Relaxed structures: Fm-3m NaCl(110) on Pnna SnWO4(010)

4 cells of NaCl(110) on 3 of SnWO4(010), with [001] along [100]; the film is strained by +0.2% and −4.9% in the plane and +2.8% along its normal. The learned potential PET-MAD placed the film on the substrate, for up to three pairs of terminations. DFT then relaxed up to 6 Å on each side of the interface, with the rest of the substrate held and the rest of the film rigid, and the same atoms of each slab alone.

The interface (40 Cl, 40 Na, 96 O, 24 Sn and 24 W atoms), relaxed in r2SCAN+rVV10:
224
Lattice="0 5.5638 0 -14.9392 0 0 0 0 57.6" pbc="T T F"
Sn -11.176 3.904 7.291
Sn -6.196 3.904 7.291
Sn -1.216 3.904 7.291
O -10.563 2.086 8.14
O -5.584 2.086 8.14
O -0.604 2.086 8.14
O -14.474 4.723 8.188
O -9.495 4.723 8.188
O -4.515 4.723 8.188
O -12.192 3.66 9.229
O -7.212 3.66 9.229
O -2.232 3.66 9.229
O -12.62 0.748 9.272
O -7.641 0.748 9.272
O -2.661 0.748 9.272
W -11.24 1.724 9.805
W -6.26 1.724 9.805
W -1.28 1.724 9.805
W -13.705 4.558 9.847
W -8.725 4.558 9.847
W -3.746 4.558 9.847
O -10.125 0.427 10.382
O -5.145 0.427 10.382
O -0.165 0.427 10.382
O -14.679 3.183 10.414
O -9.7 3.183 10.414
O -4.72 3.183 10.414
O -11.961 2.248 11.475
O -6.981 2.248 11.475
O -2.001 2.248 11.475
O -12.951 5.019 11.538
O -7.972 5.019 11.538
O -2.992 5.019 11.538
Sn -13.553 1.391 12.706
Sn -8.573 1.391 12.706
Sn -3.593 1.391 12.706
Sn -11.346 4.173 12.706
Sn -6.366 4.173 12.706
Sn -1.387 4.173 12.706
O -11.957 0.553 13.922
O -6.977 0.553 13.922
O -1.998 0.553 13.922
O -12.942 3.335 13.922
O -7.962 3.335 13.922
O -2.982 3.335 13.922
O -9.958 2.081 15.065
O -4.978 2.081 15.065
O 0.001 2.081 15.065
O -9.961 4.863 15.065
O -4.981 4.863 15.065
O -0.001 4.863 15.065
W -11.204 0.894 15.623
W -6.225 0.894 15.623
W -1.245 0.894 15.623
W -13.694 3.675 15.623
W -8.714 3.675 15.623
W -3.735 3.675 15.623
O -12.451 2.081 16.18
O -7.471 2.081 16.18
O -2.491 2.081 16.18
O -12.448 4.863 16.18
O -7.468 4.863 16.18
O -2.488 4.863 16.18
O -10.452 0.553 17.323
O -5.472 0.553 17.323
O -0.492 0.553 17.323
O -14.447 3.335 17.323
O -9.467 3.335 17.323
O -4.487 3.335 17.323
Sn -13.836 1.391 18.539
Sn -8.856 1.391 18.539
Sn -3.877 1.391 18.539
Sn -11.063 4.173 18.539
Sn -6.083 4.173 18.539
Sn -1.103 4.173 18.539
O -10.452 2.229 19.756
O -5.472 2.229 19.756
O -0.492 2.229 19.756
O -14.447 5.011 19.756
O -9.467 5.011 19.756
O -4.487 5.011 19.756
O -12.451 0.701 20.899
O -7.471 0.701 20.899
O -2.491 0.701 20.899
O -12.448 3.483 20.899
O -7.468 3.483 20.899
O -2.488 3.483 20.899
W -11.204 1.888 21.456
W -6.225 1.888 21.456
W -1.245 1.888 21.456
W -13.694 4.67 21.456
W -8.714 4.67 21.456
W -3.735 4.67 21.456
O -9.958 0.701 22.014
O -4.978 0.701 22.014
O 0.001 0.701 22.014
O -9.961 3.483 22.014
O -4.981 3.483 22.014
O -0.001 3.483 22.014
O -11.957 2.229 23.156
O -6.977 2.229 23.156
O -1.998 2.229 23.156
O -12.942 5.011 23.156
O -7.962 5.011 23.156
O -2.982 5.011 23.156
Sn -13.553 1.391 24.373
Sn -8.573 1.391 24.373
Sn -3.593 1.391 24.373
Sn -11.346 4.173 24.373
Sn -6.366 4.173 24.373
Sn -1.387 4.173 24.373
O -6.952 0.535 25.523
O -1.996 0.533 25.543
O -11.949 0.537 25.553
O -12.942 3.323 25.62
O -7.97 3.325 25.595
O -2.976 3.317 25.604
O -10.23 2.38 26.703
O -5.23 2.379 26.691
O -0.269 2.379 26.699
O -4.82 5.127 26.735
O -14.787 5.143 26.753
O -9.818 5.12 26.766
W -6.195 0.98 27.215
W -1.256 1.001 27.235
W -11.195 0.99 27.25
W -13.661 3.824 27.292
W -8.671 3.804 27.284
W -3.688 3.807 27.283
O -7.742 1.892 27.747
O -12.737 1.9 27.815
O -2.786 1.912 27.796
O -12.302 4.82 27.844
O -7.307 4.814 27.8
O -2.33 4.811 27.812
O -5.566 0.848 28.948
O -0.617 0.847 28.958
O -10.506 0.868 28.955
O -14.321 3.439 28.97
O -9.256 3.409 28.986
O -4.339 3.46 28.978
Sn -13.769 1.603 29.725
Sn -8.666 1.551 29.706
Sn -3.805 1.644 29.79
Na -1.702 0.099 31.906
Cl -5.607 2.704 31.947
Na -5.67 5.433 31.854
Cl -1.68 2.933 31.982
Cl -9.392 2.802 32.29
Cl -12.942 3.172 32.312
Na -9.375 5.474 32.321
Na -12.929 0.292 32.401
Cl -3.692 0.05 33.91
Na -3.643 2.832 33.934
Cl -14.935 0.218 34.127
Na -7.37 2.766 34.093
Na -14.922 2.997 34.113
Cl -7.367 5.555 34.063
Cl -11.121 0.16 34.3
Na -11.165 2.936 34.285
Na -5.494 0.056 36.087
Na -1.864 0.123 36.103
Cl -5.509 2.839 36.095
Cl -1.847 2.907 36.118
Na -13.061 0.137 36.197
Na -9.218 0.095 36.196
Cl -13.051 2.919 36.195
Cl -9.233 2.878 36.178
Cl -14.88 0.103 38.17
Cl -11.145 0.103 38.17
Cl -7.41 0.103 38.17
Cl -3.675 0.103 38.17
Na -14.88 2.885 38.17
Na -11.145 2.885 38.17
Na -7.41 2.885 38.17
Na -3.675 2.885 38.17
Na -13.012 0.103 40.187
Na -9.278 0.103 40.187
Na -5.543 0.103 40.187
Na -1.808 0.103 40.187
Cl -13.012 2.885 40.187
Cl -9.278 2.885 40.187
Cl -5.543 2.885 40.187
Cl -1.808 2.885 40.187
Cl -14.88 0.103 42.203
Cl -11.145 0.103 42.203
Cl -7.41 0.103 42.203
Cl -3.675 0.103 42.203
Na -14.88 2.885 42.203
Na -11.145 2.885 42.203
Na -7.41 2.885 42.203
Na -3.675 2.885 42.203
Na -13.012 0.103 44.22
Na -9.278 0.103 44.22
Na -5.543 0.103 44.22
Na -1.808 0.103 44.22
Cl -13.012 2.885 44.22
Cl -9.278 2.885 44.22
Cl -5.543 2.885 44.22
Cl -1.808 2.885 44.22
Na -14.883 2.885 46.205
Na -11.149 2.885 46.205
Na -7.414 2.885 46.205
Na -3.679 2.885 46.205
Cl -14.878 0.102 46.257
Cl -11.143 0.102 46.257
Cl -7.409 0.102 46.257
Cl -3.674 0.102 46.257
Cl -13.014 2.884 48.224
Cl -9.28 2.884 48.224
Cl -5.545 2.884 48.224
Cl -1.81 2.884 48.224
Na -13.007 0.104 48.315
Na -9.272 0.104 48.315
Na -5.537 0.104 48.315
Na -1.802 0.104 48.315
Na -14.885 2.886 50.109
Na -11.15 2.886 50.109
Na -7.416 2.886 50.109
Na -3.681 2.886 50.109
Cl -14.875 0.1 50.305
Cl -11.14 0.1 50.305
Cl -7.405 0.1 50.305
Cl -3.671 0.1 50.305

The strained slab of Fm-3m NaCl(110) alone (40 Cl and 40 Na atoms), relaxed in r2SCAN+rVV10:
80
Lattice="0 5.5638 0 -14.9392 0 0 0 0 32" pbc="T T F"
Cl -13.004 2.892 6.891
Cl -9.269 2.892 6.891
Cl -5.534 2.892 6.891
Cl -1.799 2.892 6.891
Na -13.009 0.113 7.084
Na -9.275 0.113 7.084
Na -5.54 0.113 7.084
Na -1.805 0.113 7.084
Na -14.872 2.894 8.88
Na -11.137 2.894 8.88
Na -7.402 2.894 8.88
Na -3.668 2.894 8.88
Cl -14.875 0.112 8.97
Cl -11.14 0.112 8.97
Cl -7.405 0.112 8.97
Cl -3.67 0.112 8.97
Cl -13.005 2.894 10.94
Cl -9.271 2.894 10.94
Cl -5.536 2.894 10.94
Cl -1.801 2.894 10.94
Na -13.007 0.114 10.987
Na -9.272 0.114 10.987
Na -5.537 0.114 10.987
Na -1.802 0.114 10.987
Cl -14.873 0.114 12.974
Cl -11.138 0.114 12.974
Cl -7.403 0.114 12.974
Cl -3.668 0.114 12.974
Na -14.873 2.896 12.974
Na -11.138 2.896 12.974
Na -7.403 2.896 12.974
Na -3.668 2.896 12.974
Na -13.005 0.114 14.991
Na -9.271 0.114 14.991
Na -5.536 0.114 14.991
Na -1.801 0.114 14.991
Cl -13.005 2.896 14.991
Cl -9.271 2.896 14.991
Cl -5.536 2.896 14.991
Cl -1.801 2.896 14.991
Cl -14.873 0.114 17.008
Cl -11.138 0.114 17.008
Cl -7.403 0.114 17.008
Cl -3.668 0.114 17.008
Na -14.873 2.896 17.008
Na -11.138 2.896 17.008
Na -7.403 2.896 17.008
Na -3.668 2.896 17.008
Na -13.005 0.114 19.024
Na -9.271 0.114 19.024
Na -5.536 0.114 19.024
Na -1.801 0.114 19.024
Cl -13.005 2.896 19.024
Cl -9.271 2.896 19.024
Cl -5.536 2.896 19.024
Cl -1.801 2.896 19.024
Na -14.876 2.896 21.009
Na -11.142 2.896 21.009
Na -7.407 2.896 21.009
Na -3.672 2.896 21.009
Cl -14.871 0.113 21.061
Cl -11.136 0.113 21.061
Cl -7.402 0.113 21.061
Cl -3.667 0.113 21.061
Cl -13.008 2.895 23.028
Cl -9.273 2.895 23.028
Cl -5.538 2.895 23.028
Cl -1.803 2.895 23.028
Na -13 0.115 23.119
Na -9.265 0.115 23.119
Na -5.53 0.115 23.119
Na -1.795 0.115 23.119
Na -14.878 2.897 24.913
Na -11.144 2.897 24.913
Na -7.409 2.897 24.913
Na -3.674 2.897 24.913
Cl -14.868 0.111 25.109
Cl -11.133 0.111 25.109
Cl -7.399 0.111 25.109
Cl -3.664 0.111 25.109
